Relaxed structures from a DFT study of these cases:
- an O vacancy with added N near the interface of amorphous HfO2 on amorphous In2O3
- an O vacancy near the interface of amorphous HfO2 on amorphous In2O3

They can include metastable forms and reference structures, such as a clean host or a free molecule. Learned potentials proposed many of the starting structures, and made any amorphous part.

A periodic cell (Hf40In52NO157, charge +3), relaxed in r2SCAN:
250
Lattice="11 0 0 0 11 0 0 0 26.2338" pbc="T T T"
O 10.879 9.527 0.002
O 9.521 7.183 0.249
Hf 7.71 8.194 0.202
O 5.857 9.511 0.232
Hf 5.589 5.508 0.303
O 10.971 4.6 0.414
In 1.807 5.7 0.54
O 3.896 6.474 0.516
In 9.823 0.266 0.639
O 1.067 0.852 0.57
O 7.72 0.926 0.741
O 2.705 3.7 0.988
O 2.798 9.68 1.144
In 5.722 0.371 1.385
In 0.746 2.927 1.412
In 4.35 8.314 1.39
O 3.771 1.292 1.585
O 6.491 7.236 1.626
O 8.671 9.388 1.641
O 9.896 2.01 1.918
In 10.726 8.338 1.874
In 7.91 2.876 2.027
O 5.586 4.621 2.075
O 1.484 7.213 2.066
In 2.125 0.163 2.471
O 6.095 2.026 2.664
In 4.204 3.078 2.68
O 0.962 4.708 2.907
O 0.206 10.171 3.051
O 8.185 4.689 3.161
O 5.6 10.156 3.195
O 1.334 1.942 3.303
In 7.478 9.199 3.29
In 6.321 6.023 3.448
O 4.297 7.436 3.374
In 10.127 5.361 3.583
In 2.372 6.407 3.737
O 9.975 7.467 3.694
In 10.272 1.452 3.955
O 8.238 1.978 4.091
O 3.504 4.498 4.141
O 7.085 7.623 4.486
O 2.677 10.539 4.502
In 6.334 0.93 4.592
O 4.335 1.978 4.648
In 1.6 3.571 4.638
In 4.242 9.017 4.814
O 10.419 3.44 4.901
O 7.905 10.412 4.921
In 0.784 9.55 4.999
O 2.245 8.019 5.218
In 8.136 3.706 5.3
O 6.33 5.04 5.388
O 1.297 5.572 5.518
In 8.886 7.553 5.577
O 10.736 0.45 5.707
O 9.191 5.532 5.668
In 4.779 3.665 5.822
In 3.226 0.832 6.128
O 5.104 10.64 6.12
O 6.689 2.413 6.245
O 1.871 2.545 6.447
O 10.357 8.841 6.454
O 4.594 7.878 6.623
In 9.013 10.544 6.637
In 10.773 4.791 6.82
In 2.619 6.684 6.903
O 4.118 5.15 7.19
In 5.963 6.299 7.162
O 7.554 7.875 7.178
O 4.231 2.268 7.504
In 0.357 1.567 7.553
O 1.911 10.855 7.61
O 9.831 3.086 7.684
In 5.727 9.345 7.805
In 6.066 1.403 7.975
O 1.483 4.956 8.106
O 7.444 10.769 8.052
O 10.165 0.043 8.398
In 2.926 3.571 8.48
O 9.838 5.939 8.467
O 1.636 7.635 8.47
In 0.467 9.323 8.512
O 7.209 5.133 8.599
In 8.226 7.181 9.045
O 4.77 10.88 9.044
O 5.877 7.657 9.073
O 1.531 2.089 9.383
In 9.048 3.972 9.416
In 2.755 0.303 9.579
In 0.628 6.128 9.568
O 9.698 8.692 9.628
O 6.494 2.232 9.832
In 8.708 10.822 9.936
O 4.057 4.334 10.01
In 6.087 4.303 10.166
O 1.476 9.87 10.389
O 9.399 1.837 10.626
O 10.705 4.531 10.592
O 6.822 10.028 10.811
In 5.571 0.733 11.024
In 0.39 2.621 11.144
In 5.79 7.857 11.085
O 7.952 7.251 11.164
O 7.931 4.219 11.271
O 3.581 1.022 11.391
O 0.694 6.976 11.472
O 5.792 5.762 11.709
In 9.815 8.136 11.718
O 1.967 4.02 11.909
In 3.721 5.181 11.898
O 3.718 7.352 11.897
In 2.013 8.599 11.909
O 9.229 10.216 11.935
In 8.309 2.507 12.389
O 6.765 1.06 12.763
In 0.247 5.291 12.812
In 7.665 5.761 12.808
O 0.898 1.398 12.895
In 2.962 2.298 12.964
O 10.226 3.509 13.014
O 5.907 8.626 13.009
In 7.363 10.068 12.963
O 4.674 3.467 13.057
O 9.517 6.701 13.326
O 0.224 8.939 13.275
In 10.398 10.869 13.505
O 3.123 9.154 13.595
O 3.831 5.731 14.036
O 9.133 1.502 14.108
Hf 4.423 7.706 14.1
O 7.356 3.832 14.164
O 1.561 3.867 14.415
O 6.339 6.341 14.488
O 3.516 1.078 14.595
O 8.819 9.447 14.593
Hf 0.145 2.574 14.671
O 0.749 6.343 14.682
Hf 5.337 4.245 14.764
In 2.182 10.452 14.846
Hf 10.473 7.903 15.061
O 0.415 0.485 15.309
Hf 2.386 5.448 15.527
O 5.804 8.737 15.531
N 6.24 9.938 15.524
Hf 8.071 2.465 15.615
O 9.733 3.685 15.748
O 1.142 8.812 15.728
O 6 2.464 15.976
O 3.639 3.808 15.966
O 3.401 7.266 16.002
O 9.016 6.482 16.102
Hf 4.698 0.74 16.193
Hf 7.047 6.86 16.385
O 3.567 10.016 16.427
Hf 8.297 10.074 16.539
O 9.093 0.922 16.608
O 0.923 2.486 16.675
O 5.736 5.308 16.673
O 9.901 8.936 16.923
Hf 9.365 4.859 17.346
Hf 2.404 8.565 17.287
O 6.313 10.887 17.256
O 1.846 5.119 17.416
Hf 0.101 0.876 17.522
O 8.024 3.338 17.522
O 7.288 8.491 17.464
O 3.567 1.276 17.691
Hf 2.583 3.164 17.713
Hf 6.271 4.096 18.119
O 0.814 7.445 18.11
O 1.218 10.284 18.102
O 7.62 5.767 18.235
O 4.457 3.469 18.574
O 10.644 4.559 18.775
O 8.56 10.294 18.757
O 1.453 1.689 19.016
O 10.009 1.677 19.047
Hf 10.317 8.689 18.971
Hf 6.558 9.776 19.04
O 3.209 9.062 19.181
Hf 2.888 0.157 19.412
Hf 1.294 5.88 19.381
O 5.858 7.993 19.481
O 3.244 6.273 19.619
O 2.148 3.918 19.657
O 9.069 7.394 19.8
O 4.99 10.864 19.784
O 6.15 4.596 20.106
Hf 0.214 3.013 20.165
Hf 7.179 6.545 20.251
Hf 8.937 0.622 20.437
O 10.526 10.076 20.41
Hf 4.101 3.731 20.549
O 7.212 1.88 20.562
O 0.502 7.595 20.584
Hf 4.045 7.73 20.561
O 3.662 1.751 20.787
O 7.197 10.305 20.984
O 0.315 5.012 21.169
O 8.478 5.218 21.235
O 1.994 10.778 21.231
O 9.578 2.547 21.358
Hf 5.625 0.851 21.496
O 5.509 6.722 21.539
Hf 7.491 3.56 21.823
Hf 9.92 6.621 21.848
Hf 0.889 9.192 21.839
O 1.1 2.547 21.987
O 3.209 4.78 21.995
O 7.844 7.646 21.982
O 5.392 2.913 22.12
O 2.789 8.108 22.079
O 9.255 0.22 22.4
O 10.029 8.601 22.668
O 4.279 10.974 22.698
Hf 2.493 1.132 22.822
Hf 8.037 9.629 22.886
Hf 1.325 4.509 23.023
O 6.488 4.835 23.176
O 0.662 6.537 23.179
Hf 10.233 1.843 23.3
Hf 6.528 6.849 23.397
O 6.783 0.369 23.499
O 8.206 2.837 23.517
Hf 4.466 4.445 23.617
O 6.162 8.878 23.603
O 0.804 0.616 23.742
O 3.013 2.872 23.815
O 9.216 6.328 23.867
O 1.191 9.078 23.876
O 10.757 3.722 23.997
O 4.603 6.467 24.004
Hf 2.657 7.353 24.049
O 2.506 5.272 24.512
Hf 5.039 10.353 24.514
Hf 10.48 7.923 24.699
O 3.133 0.465 24.843
O 8.572 9.059 24.788
O 3.557 8.949 24.946
O 9.371 1.186 25.038
Hf 7.434 1.821 25.101
In 9.394 4.806 25.33
O 6.929 6.58 25.419
O 4.998 3.902 25.496
O 5.486 1.162 25.575
O 1.28 7.388 25.613
Hf 1.809 10.125 25.608
In 3.549 2.274 25.872
O 7.829 3.652 26.194

A periodic cell (Hf40In52NO157, charge +3, net moment 2 μB), relaxed in r2SCAN:
250
Lattice="11 0 0 0 11 0 0 0 26.2338" pbc="T T T"
Hf 7.698 8.157 0.209
Hf 5.686 5.428 0.326
O 9.516 7.187 0.266
O 5.803 9.462 0.287
O 10.954 4.598 0.42
In 1.825 5.671 0.481
O 3.957 6.375 0.489
O 1.024 0.863 0.575
In 9.789 0.257 0.653
O 7.687 0.93 0.756
O 2.688 3.681 0.994
O 2.735 9.699 1.109
In 4.213 8.262 1.281
In 5.694 0.339 1.413
In 0.722 2.923 1.408
O 3.753 1.284 1.606
O 6.585 7.105 1.606
O 8.65 9.398 1.642
In 10.744 8.323 1.846
O 9.864 2.014 1.935
O 1.539 7.213 2.007
In 7.875 2.871 2.05
O 5.612 4.562 2.114
In 2.09 0.167 2.454
O 6.083 1.99 2.694
In 4.197 3.062 2.697
O 0.961 4.723 2.911
O 0.193 10.16 3.047
O 8.191 4.675 3.193
O 1.315 1.951 3.308
O 4.307 7.459 3.309
In 7.488 9.226 3.306
O 5.615 10.189 3.272
In 6.337 6.017 3.446
In 10.122 5.368 3.577
In 2.384 6.408 3.699
O 10.015 7.476 3.696
In 10.262 1.475 3.966
O 8.226 1.98 4.136
O 3.511 4.507 4.15
O 7.097 7.628 4.473
O 2.67 10.563 4.501
In 6.331 0.938 4.628
In 1.601 3.586 4.633
O 4.341 1.995 4.684
In 4.247 9.037 4.765
O 10.42 3.465 4.917
In 0.781 9.559 4.991
O 7.887 10.399 4.985
O 2.263 8.033 5.17
In 8.149 3.714 5.332
O 6.337 5.042 5.399
O 1.313 5.598 5.505
In 8.894 7.587 5.571
O 10.718 0.473 5.716
O 9.187 5.563 5.685
In 4.778 3.679 5.847
In 3.213 0.847 6.137
O 5.089 10.661 6.153
O 6.701 2.424 6.308
O 1.88 2.567 6.444
O 10.349 8.881 6.461
O 4.604 7.885 6.599
In 8.994 10.578 6.685
In 10.789 4.852 6.805
In 2.644 6.714 6.865
In 5.991 6.319 7.141
O 4.141 5.174 7.222
O 7.55 7.896 7.163
In 0.338 1.617 7.529
O 4.231 2.276 7.542
O 1.882 10.887 7.606
O 9.818 3.157 7.671
In 5.704 9.36 7.78
In 6.06 1.423 8.03
O 1.504 4.974 8.079
O 7.416 10.774 8.153
O 10.132 0.124 8.421
O 1.589 7.684 8.365
In 2.95 3.606 8.518
O 9.83 6.043 8.504
In 0.43 9.371 8.484
O 7.189 5.175 8.629
In 8.17 7.28 9.086
O 5.961 7.757 9.117
O 4.709 10.863 9.075
O 1.516 2.125 9.362
In 9.074 4.123 9.364
In 0.698 6.168 9.525
In 2.676 0.323 9.585
O 9.629 8.804 9.607
O 6.48 2.166 9.964
In 8.675 10.875 10.016
O 4.067 4.236 10.103
In 6.085 4.276 10.189
O 1.408 9.886 10.386
O 10.764 4.526 10.536
O 9.402 1.814 10.717
In 5.404 0.669 10.994
In 0.438 2.63 11.138
In 5.559 7.82 11.114
O 6.74 10.145 11.104
O 7.99 4.321 11.222
O 3.526 7.262 11.233
O 7.916 7.468 11.257
O 3.482 1.074 11.433
O 0.684 7.026 11.389
In 9.917 8.193 11.642
O 5.81 5.765 11.688
O 1.987 4.11 11.926
In 2.084 8.589 11.867
In 3.747 5.276 11.973
O 9.147 10.176 12.02
In 8.478 2.687 12.421
In 0.325 5.311 12.693
In 7.706 5.889 12.703
O 0.899 1.424 12.866
O 10.307 3.57 13.021
In 2.934 2.373 13.079
O 4.601 3.596 13.131
O 5.797 8.316 13.129
In 7.424 9.516 13.078
O 6.231 1.1 13.206
O 9.623 6.728 13.248
O 0.289 8.979 13.21
O 3.187 9.092 13.547
In 10.414 10.883 13.481
O 9.135 1.478 14.024
O 7.265 3.447 14.029
N 6.431 0.359 14.183
O 4.082 6.012 14.189
O 1.651 3.764 14.452
O 0.948 6.332 14.468
O 3.527 1.055 14.628
O 6.915 5.929 14.604
Hf 0.152 2.56 14.706
O 8.874 9.261 14.717
Hf 5.464 4.311 14.788
Hf 4.485 8.056 14.773
In 2.195 10.411 14.803
Hf 10.591 7.754 14.916
O 0.448 0.472 15.246
Hf 2.493 5.429 15.518
Hf 8.041 2.39 15.646
O 9.677 3.663 15.679
O 1.127 8.761 15.712
O 6.2 8.383 15.758
O 3.692 3.856 15.98
O 5.98 2.559 16.149
O 3.821 9.759 16.097
Hf 4.777 0.692 16.198
O 9.357 6.549 16.206
O 3.321 7.185 16.305
Hf 7.224 6.849 16.423
O 9.057 0.911 16.536
Hf 8.284 10.045 16.576
O 0.841 2.423 16.696
O 5.744 5.405 16.697
O 6.355 10.754 17.149
O 10.181 9.73 17.213
Hf 9.423 4.796 17.334
O 1.718 5.064 17.337
Hf 2.296 8.555 17.391
Hf 0.061 0.705 17.509
O 8.035 3.315 17.516
O 3.602 1.22 17.615
Hf 2.535 3.133 17.675
O 7.981 8.383 17.704
O 1.613 10.44 17.875
Hf 6.233 4.059 18.036
O 0.693 7.494 18.118
O 7.696 5.693 18.232
O 4.413 3.424 18.56
O 10.618 4.494 18.814
O 8.346 10.5 18.836
Hf 10.059 8.604 18.927
O 1.469 1.664 19.017
Hf 6.492 9.805 19.033
O 10.033 1.602 19.062
O 3.246 9.081 19.184
O 5.877 7.942 19.35
Hf 2.902 0.181 19.419
Hf 1.224 5.847 19.378
O 3.16 6.3 19.533
O 2.125 3.912 19.622
O 4.988 10.931 19.762
O 9.049 7.234 19.937
O 6.123 4.545 20.059
Hf 0.213 2.95 20.161
Hf 7.15 6.477 20.217
O 10.495 9.977 20.273
Hf 8.875 0.656 20.446
Hf 4.09 3.7 20.53
Hf 4.03 7.692 20.504
O 7.18 1.867 20.612
O 0.467 7.502 20.58
O 3.63 1.743 20.827
O 7.091 10.269 21.045
O 0.294 4.953 21.177
O 1.931 10.76 21.218
O 8.421 5.173 21.288
O 9.557 2.531 21.371
Hf 5.603 0.832 21.535
O 5.481 6.698 21.472
Hf 0.846 9.128 21.759
Hf 7.447 3.541 21.862
Hf 9.891 6.557 21.852
O 1.07 2.494 21.997
O 3.181 4.755 21.967
O 7.785 7.625 22.009
O 2.768 8.095 22.011
O 5.362 2.902 22.143
O 9.27 0.162 22.385
O 10.002 8.556 22.634
O 4.244 10.932 22.706
Hf 2.46 1.098 22.824
Hf 8.013 9.589 22.877
Hf 1.311 4.467 23.015
O 6.437 4.833 23.193
O 0.679 6.51 23.156
Hf 10.207 1.809 23.31
Hf 6.441 6.854 23.37
O 6.755 0.381 23.524
O 8.195 2.845 23.557
Hf 4.423 4.432 23.615
O 6.131 8.88 23.633
O 0.79 0.617 23.819
O 2.976 2.854 23.808
O 1.158 9.07 23.82
O 9.252 6.294 23.897
O 4.517 6.479 23.9
O 10.752 3.681 24.008
Hf 2.604 7.342 23.988
O 2.483 5.252 24.511
Hf 5.004 10.336 24.531
Hf 10.456 7.904 24.681
O 3.122 0.461 24.847
O 8.559 9.031 24.782
O 3.509 8.929 24.945
O 9.328 1.168 25.05
Hf 7.392 1.802 25.111
In 9.381 4.758 25.324
O 6.89 6.588 25.373
O 4.986 3.872 25.485
Hf 1.749 10.139 25.55
O 5.458 1.127 25.61
O 1.259 7.38 25.59
In 3.53 2.264 25.877
O 7.758 3.692 26.226
O 10.853 9.527 26.226

A periodic cell (Hf40In52NO157, charge +4, net moment 1 μB), relaxed in r2SCAN:
250
Lattice="11 0 0 0 11 0 0 0 26.2338" pbc="T T T"
O 10.848 9.498 0.005
Hf 7.69 8.151 0.186
Hf 5.614 5.439 0.312
O 9.498 7.185 0.298
O 5.824 9.489 0.264
O 10.926 4.559 0.448
In 1.824 5.597 0.436
In 9.76 0.22 0.631
O 1.037 0.799 0.567
O 3.894 6.383 0.553
O 7.686 0.916 0.744
O 2.668 3.635 0.977
O 2.679 9.562 1.193
In 0.71 2.822 1.274
In 4.332 8.274 1.309
In 5.715 0.348 1.404
O 3.76 1.25 1.599
O 6.486 7.183 1.617
O 8.619 9.4 1.649
O 9.858 1.98 1.904
In 10.638 8.373 1.87
In 7.884 2.884 2.04
O 1.426 7.137 2.045
O 5.606 4.567 2.097
In 2.098 0.158 2.457
O 6.099 1.992 2.691
In 4.203 3.044 2.687
O 1.038 5.004 2.866
O 8.192 4.706 3.147
O 0.186 10.185 3.056
O 1.333 2.037 3.227
O 4.292 7.494 3.344
In 7.449 9.224 3.313
O 5.586 10.184 3.252
In 6.376 5.998 3.434
In 10.104 5.4 3.548
O 9.996 7.502 3.705
In 2.469 6.455 3.776
In 10.281 1.51 3.934
O 3.53 4.509 4.132
O 8.248 2.036 4.151
O 7.102 7.616 4.475
O 2.649 10.607 4.5
In 6.338 0.964 4.631
In 1.628 3.628 4.603
O 4.35 2.009 4.677
O 10.483 3.543 4.769
In 4.237 9.083 4.789
In 0.772 9.605 5.015
O 7.869 10.429 4.965
O 2.255 8.08 5.199
In 8.172 3.724 5.39
O 6.359 5.04 5.398
O 1.373 5.612 5.525
In 8.891 7.598 5.586
O 10.701 0.518 5.695
O 9.211 5.571 5.667
In 4.79 3.69 5.851
In 3.21 0.876 6.144
O 5.077 10.672 6.147
O 6.703 2.422 6.32
O 1.863 2.588 6.408
O 10.33 8.918 6.455
O 4.603 7.9 6.608
In 8.976 10.615 6.671
In 10.824 4.911 6.804
In 2.669 6.749 6.91
In 5.997 6.33 7.146
O 4.156 5.188 7.219
O 7.548 7.904 7.166
In 0.333 1.642 7.518
O 4.221 2.296 7.534
O 9.792 3.199 7.568
O 1.867 10.906 7.592
In 5.697 9.374 7.795
In 6.047 1.437 8.047
O 1.523 5 8.09
O 7.404 10.785 8.146
O 10.118 0.155 8.404
O 1.57 7.706 8.372
In 2.956 3.623 8.534
O 9.838 6.063 8.486
In 0.413 9.396 8.49
O 7.198 5.173 8.62
In 8.172 7.29 9.092
O 5.96 7.758 9.115
O 4.698 10.881 9.069
O 1.507 2.143 9.345
In 9.075 4.124 9.334
In 0.695 6.181 9.538
In 2.663 0.337 9.584
O 9.621 8.828 9.606
O 6.473 2.172 9.975
In 8.666 10.89 10.014
O 4.078 4.251 10.105
In 6.094 4.287 10.197
O 1.399 9.901 10.385
O 10.758 4.522 10.503
O 9.394 1.839 10.687
In 5.393 0.674 11.005
In 0.436 2.642 11.139
In 5.557 7.83 11.116
O 6.726 10.146 11.098
O 7.999 4.337 11.212
O 3.522 7.272 11.224
O 7.919 7.476 11.253
O 3.47 1.093 11.424
O 0.676 7.035 11.396
In 9.913 8.21 11.648
O 5.812 5.776 11.692
O 1.981 4.13 11.914
In 2.082 8.599 11.866
In 3.747 5.287 11.977
O 9.138 10.195 12.018
In 8.479 2.7 12.41
In 0.327 5.322 12.703
In 7.708 5.897 12.704
O 0.897 1.433 12.862
O 10.31 3.579 13.008
In 2.93 2.381 13.082
O 4.597 3.602 13.128
O 5.8 8.319 13.132
In 7.419 9.527 13.078
O 6.23 1.103 13.204
O 0.288 8.989 13.209
O 9.622 6.737 13.251
O 3.189 9.093 13.546
In 10.411 10.889 13.483
O 9.14 1.492 14.016
O 7.262 3.447 14.023
N 6.431 0.366 14.184
O 4.079 6.015 14.19
O 1.65 3.771 14.445
O 0.945 6.336 14.479
O 3.529 1.056 14.626
O 6.915 5.929 14.604
Hf 0.151 2.566 14.702
O 8.873 9.269 14.713
Hf 5.464 4.311 14.785
Hf 4.487 8.059 14.775
In 2.197 10.411 14.802
Hf 10.587 7.76 14.92
O 0.45 0.477 15.245
Hf 2.494 5.433 15.522
Hf 8.043 2.393 15.641
O 9.678 3.67 15.674
O 1.127 8.761 15.713
O 6.205 8.384 15.761
O 3.688 3.854 15.98
O 3.823 9.759 16.097
Hf 4.779 0.69 16.197
O 5.983 2.562 16.15
O 9.357 6.554 16.214
O 3.325 7.185 16.31
Hf 7.223 6.845 16.424
O 9.054 0.906 16.528
Hf 8.279 10.042 16.573
O 0.839 2.426 16.695
O 5.744 5.402 16.697
O 10.178 9.722 17.21
O 6.355 10.75 17.152
Hf 9.428 4.796 17.335
O 1.725 5.066 17.347
Hf 2.294 8.552 17.389
Hf 0.062 0.701 17.499
O 8.042 3.313 17.514
O 3.603 1.216 17.615
Hf 2.537 3.129 17.67
O 7.972 8.381 17.714
O 1.613 10.436 17.872
Hf 6.236 4.052 18.031
O 0.696 7.494 18.136
O 7.696 5.687 18.235
O 4.414 3.422 18.559
O 10.62 4.488 18.821
O 8.348 10.489 18.838
Hf 10.051 8.6 18.924
O 1.469 1.654 19.015
Hf 6.495 9.787 19.027
O 10.034 1.588 19.059
O 3.238 9.06 19.194
Hf 2.901 0.169 19.412
Hf 1.23 5.839 19.383
O 5.876 7.925 19.368
O 2.123 3.899 19.627
O 3.171 6.268 19.569
O 4.986 10.915 19.754
O 9.061 7.214 19.941
O 6.129 4.534 20.062
Hf 0.214 2.938 20.153
Hf 7.154 6.463 20.216
O 10.494 9.957 20.286
Hf 8.878 0.641 20.442
Hf 4.086 3.697 20.523
Hf 4.035 7.679 20.517
O 7.182 1.849 20.612
O 0.481 7.483 20.609
O 3.635 1.733 20.821
O 7.087 10.25 21.046
O 0.295 4.941 21.19
O 1.939 10.738 21.218
O 8.421 5.163 21.3
O 9.56 2.517 21.368
Hf 5.596 0.821 21.516
O 5.486 6.678 21.497
Hf 0.849 9.114 21.772
Hf 7.453 3.524 21.856
Hf 9.895 6.545 21.854
O 1.073 2.478 21.998
O 3.182 4.738 21.986
O 7.795 7.611 22.013
O 2.78 8.071 22.041
O 5.365 2.892 22.14
O 9.267 0.145 22.384
O 10.01 8.539 22.655
O 4.251 10.92 22.707
Hf 2.458 1.07 22.821
Hf 8.013 9.573 22.872
Hf 1.31 4.447 23.01
O 6.451 4.802 23.215
O 0.668 6.483 23.196
Hf 10.219 1.784 23.294
Hf 6.462 6.822 23.375
O 6.764 0.352 23.531
O 8.212 2.834 23.555
Hf 4.438 4.397 23.608
O 6.141 8.847 23.652
O 0.788 0.578 23.795
O 2.993 2.816 23.814
O 1.169 9.029 23.846
O 9.234 6.276 23.915
O 10.774 3.646 24.031
O 4.539 6.438 23.954
Hf 2.621 7.314 24.005
O 2.481 5.222 24.522
Hf 5.014 10.321 24.521
Hf 10.459 7.87 24.692
O 8.568 9.02 24.789
O 3.114 0.405 24.869
O 9.341 1.153 25.043
O 3.529 8.891 24.976
Hf 7.402 1.78 25.094
In 9.366 4.703 25.298
O 6.884 6.564 25.403
O 4.965 3.865 25.501
O 5.457 1.128 25.593
O 1.27 7.359 25.63
Hf 1.772 10.06 25.579
In 3.546 2.225 25.86
O 7.768 3.648 26.216

A periodic cell (Hf40In52NO157, charge +2, net moment 1 μB), relaxed in r2SCAN:
250
Lattice="11 0 0 0 11 0 0 0 26.2338" pbc="T T T"
O 7.745 3.701 0.002
Hf 7.692 8.146 0.21
Hf 5.711 5.407 0.332
O 9.515 7.181 0.264
O 5.795 9.443 0.297
O 10.954 4.588 0.419
In 1.832 5.659 0.47
O 3.975 6.354 0.484
O 1.019 0.857 0.575
In 9.783 0.249 0.656
O 7.682 0.926 0.756
O 2.684 3.67 0.994
O 2.729 9.697 1.103
In 4.189 8.243 1.276
In 5.691 0.323 1.421
In 0.717 2.917 1.416
O 3.749 1.274 1.611
O 6.612 7.064 1.603
O 8.646 9.393 1.64
In 10.751 8.306 1.843
O 9.858 2.002 1.944
O 1.56 7.203 1.997
In 7.868 2.863 2.063
O 5.613 4.544 2.124
In 2.086 0.157 2.459
O 6.082 1.97 2.702
In 4.199 3.047 2.708
O 0.96 4.714 2.911
O 0.201 10.137 3.045
O 8.19 4.662 3.197
O 1.311 1.941 3.308
O 4.31 7.454 3.304
In 7.497 9.224 3.313
O 5.621 10.181 3.282
In 6.349 5.999 3.455
In 10.12 5.349 3.587
In 2.386 6.396 3.701
O 10.018 7.459 3.687
In 10.256 1.47 3.979
O 8.22 1.98 4.151
O 3.51 4.497 4.152
O 7.106 7.62 4.468
O 2.672 10.556 4.505
In 6.331 0.927 4.649
In 1.602 3.577 4.638
O 4.343 1.988 4.694
In 4.251 9.027 4.773
O 10.422 3.454 4.913
In 0.784 9.553 5
O 7.901 10.399 4.987
O 2.263 8.022 5.166
In 8.149 3.7 5.37
O 6.34 5.032 5.414
O 1.309 5.59 5.503
In 8.9 7.572 5.573
O 10.72 0.458 5.719
O 9.193 5.549 5.677
In 4.781 3.669 5.866
In 3.218 0.837 6.153
O 5.09 10.645 6.16
O 6.697 2.401 6.33
O 1.875 2.554 6.441
O 10.354 8.866 6.46
O 4.598 7.88 6.602
In 8.996 10.554 6.7
In 10.792 4.842 6.814
In 2.639 6.707 6.872
O 4.134 5.168 7.22
In 5.978 6.314 7.176
O 7.559 7.888 7.158
In 0.343 1.607 7.542
O 4.225 2.275 7.552
O 1.898 10.886 7.622
O 9.806 3.143 7.655
In 5.689 9.351 7.815
In 6.051 1.413 8.071
O 1.511 4.975 8.079
O 7.422 10.756 8.173
O 10.141 0.111 8.419
O 1.584 7.678 8.37
In 2.947 3.603 8.543
O 9.836 6.026 8.476
In 0.448 9.377 8.514
O 7.19 5.129 8.615
In 8.185 7.255 9.069
O 5.949 7.705 9.098
O 4.735 10.87 9.094
O 1.515 2.122 9.37
In 9.056 4.096 9.365
In 0.684 6.162 9.53
In 2.712 0.337 9.611
O 9.634 8.807 9.62
O 6.482 2.159 9.979
In 8.681 10.84 10.026
O 4.074 4.266 10.099
In 6.087 4.276 10.212
O 1.43 9.901 10.394
O 10.754 4.51 10.504
O 9.394 1.779 10.711
In 5.464 0.662 11.094
In 0.406 2.625 11.146
In 5.632 7.868 11.138
O 6.643 9.978 11.111
O 7.982 4.286 11.23
O 3.567 7.305 11.236
O 7.95 7.338 11.188
O 3.518 1.106 11.429
O 0.651 7.027 11.389
O 5.814 5.777 11.703
In 9.846 8.181 11.676
O 1.989 4.142 11.895
In 2.073 8.572 11.865
In 3.75 5.316 11.966
O 9.066 10.166 12.053
In 8.397 2.627 12.415
In 0.315 5.303 12.699
In 7.7 5.85 12.736
O 0.922 1.416 12.849
O 6.59 1.284 12.928
O 10.288 3.558 12.975
In 2.938 2.406 13.056
O 4.601 3.632 13.142
O 5.84 8.287 13.191
O 0.266 8.975 13.191
In 7.302 9.711 13.216
O 9.604 6.71 13.275
O 3.183 9.083 13.546
In 10.42 10.88 13.45
O 9.23 1.516 14.019
N 6.756 0.637 14.127
O 7.309 3.588 14.083
O 4.056 6.026 14.19
O 1.632 3.786 14.42
O 0.939 6.349 14.457
O 3.579 1.052 14.568
O 6.862 6.016 14.622
Hf 0.128 2.561 14.687
Hf 5.459 4.354 14.795
Hf 4.497 8.053 14.771
O 8.895 9.245 14.771
In 2.208 10.428 14.779
Hf 10.563 7.759 14.918
O 0.463 0.471 15.232
Hf 2.469 5.444 15.505
Hf 7.978 2.34 15.584
O 9.674 3.643 15.666
O 1.106 8.776 15.704
O 6.16 8.402 15.845
O 3.663 3.871 15.981
O 3.81 9.779 16.087
Hf 4.795 0.735 16.159
O 5.934 2.612 16.159
O 9.351 6.542 16.22
O 3.309 7.188 16.308
Hf 7.214 6.869 16.445
O 9.087 0.928 16.528
Hf 8.314 10.071 16.591
O 0.857 2.432 16.677
O 5.723 5.427 16.715
O 6.367 10.789 17.11
Hf 9.41 4.761 17.304
O 1.703 5.077 17.337
O 10.196 9.758 17.262
Hf 2.297 8.58 17.359
Hf 0.068 0.724 17.495
O 8.008 3.295 17.475
O 3.605 1.23 17.577
Hf 2.535 3.148 17.656
O 8.006 8.404 17.734
O 1.618 10.459 17.875
Hf 6.226 4.054 18.018
O 0.703 7.506 18.116
O 7.689 5.68 18.236
O 4.406 3.422 18.563
O 10.606 4.486 18.803
O 8.307 10.56 18.829
Hf 10.071 8.584 18.93
O 1.474 1.677 19.01
Hf 6.481 9.818 19.004
O 10.039 1.601 19.067
O 3.253 9.088 19.17
O 5.881 7.948 19.348
Hf 2.902 0.193 19.396
Hf 1.219 5.846 19.356
O 3.157 6.291 19.546
O 2.119 3.92 19.619
O 4.988 10.956 19.739
O 9.051 7.216 19.943
O 6.12 4.536 20.062
Hf 0.21 2.957 20.151
Hf 7.147 6.471 20.203
O 10.467 9.969 20.284
Hf 8.873 0.66 20.444
Hf 4.085 3.708 20.525
Hf 4.027 7.699 20.49
O 7.177 1.868 20.625
O 0.464 7.508 20.574
O 3.625 1.747 20.828
O 7.073 10.264 21.043
O 0.285 4.956 21.173
O 1.926 10.762 21.203
O 8.41 5.174 21.299
O 9.554 2.534 21.373
Hf 5.594 0.834 21.522
O 5.475 6.695 21.461
Hf 9.887 6.555 21.847
Hf 0.839 9.134 21.753
Hf 7.436 3.543 21.865
O 1.067 2.498 21.994
O 3.172 4.751 21.972
O 7.779 7.625 22.011
O 2.766 8.104 22.003
O 5.353 2.902 22.148
O 9.258 0.163 22.391
O 9.997 8.553 22.635
O 4.243 10.931 22.704
Hf 2.457 1.099 22.813
Hf 8.005 9.586 22.872
Hf 1.304 4.466 23.006
O 0.683 6.512 23.146
O 6.426 4.833 23.199
Hf 10.202 1.81 23.306
Hf 6.424 6.856 23.358
O 6.753 0.378 23.537
O 8.188 2.847 23.564
Hf 4.414 4.428 23.618
O 6.122 8.88 23.632
O 0.785 0.615 23.808
O 2.971 2.848 23.81
O 1.153 9.07 23.816
O 9.261 6.288 23.899
O 4.501 6.48 23.883
O 10.749 3.68 24.007
Hf 2.595 7.34 23.975
O 2.475 5.247 24.512
Hf 4.997 10.333 24.53
Hf 10.45 7.902 24.678
O 3.115 0.458 24.843
O 8.552 9.025 24.781
O 3.502 8.925 24.942
O 9.326 1.174 25.055
Hf 7.386 1.794 25.111
In 9.378 4.752 25.325
O 6.88 6.589 25.361
O 4.985 3.861 25.485
Hf 1.743 10.136 25.546
O 5.451 1.116 25.619
O 1.255 7.375 25.586
In 3.527 2.256 25.879
O 10.85 9.521 26.225
